Relaxed crystal structures

Te3Cl2 (P21/c), relaxed in r2SCAN+D4:
{"group": "P2_1/c", "cell": {"a": 7.177, "b": 8.71, "c": 11.43, "beta": 118.25}, "sites": [["Te", "4e", 0.0092, 0.2462, 0.414], ["Te", "4e", 0.2991, 0.6583, 0.353], ["Te", "4e", 0.3042, 0.147, 0.8306], ["Cl", "4e", 0.2184, 0.5141, 0.6679], ["Cl", "4e", 0.2405, 0.0102, 0.4838]]}

La2Te3Cl (P21/c), relaxed in r2SCAN:
{"group": "P2_1/c", "cell": {"a": 17.566, "b": 4.569, "c": 9.194, "beta": 90.04}, "sites": [["La", "4e", 0.144, 0.2314, 0.1255], ["La", "4e", 0.3858, 0.7494, 0.3748], ["Te", "4e", -0.0006, 0.2061, 0.3775], ["Te", "4e", 0.1955, 0.7461, 0.3748], ["Te", "4e", 0.3311, 0.2494, 0.1248], ["Cl", "4e", 0.5, 0.2497, 0.375]]}

Ac2Te3Cl (P21/c), relaxed in r2SCAN+D4:
{"group": "P2_1/c", "cell": {"a": 17.945, "b": 4.67, "c": 9.373, "beta": 90}, "sites": [["Ac", "4e", 0.1449, 0.2299, 0.1262], ["Ac", "4e", 0.3852, 0.7495, 0.375], ["Te", "4e", -0.0006, 0.1962, 0.379], ["Te", "4e", 0.1949, 0.746, 0.3752], ["Te", "4e", 0.3326, 0.2497, 0.125], ["Cl", "4e", 0.5, 0.2497, 0.375]]}

Te2Cl (Cmcm), relaxed in r2SCAN+D4:
{"group": "Cmcm", "cell": {"a": 3.954, "b": 13.656, "c": 14.137}, "sites": [["Te", "8f", 0, 0.0844, 0.124], ["Te", "8f", 0, 0.269, 0.6383], ["Cl", "8f", 0, 0.4345, 0.1192]]}

LuTeCl (Pmmn), relaxed in r2SCAN+D4:
{"group": "Pmmn", "origin": 2, "cell": {"a": 4.055, "b": 5.97, "c": 7.853}, "sites": [["Lu", "2b", 0.25, 0.75, 0.1505], ["Te", "2a", 0.25, 0.25, 0.1354], ["Cl", "2a", 0.25, 0.25, 0.6404]]}

YTeCl (P4/nmm), relaxed in r2SCAN:
{"group": "P4/nmm", "origin": 2, "cell": {"a": 4.369, "c": 8.022}, "sites": [["Y", "2c", 0.25, 0.25, 0.2383], ["Te", "2c", 0.25, 0.25, 0.6342], ["Cl", "2a", 0.75, 0.25, 0]]}
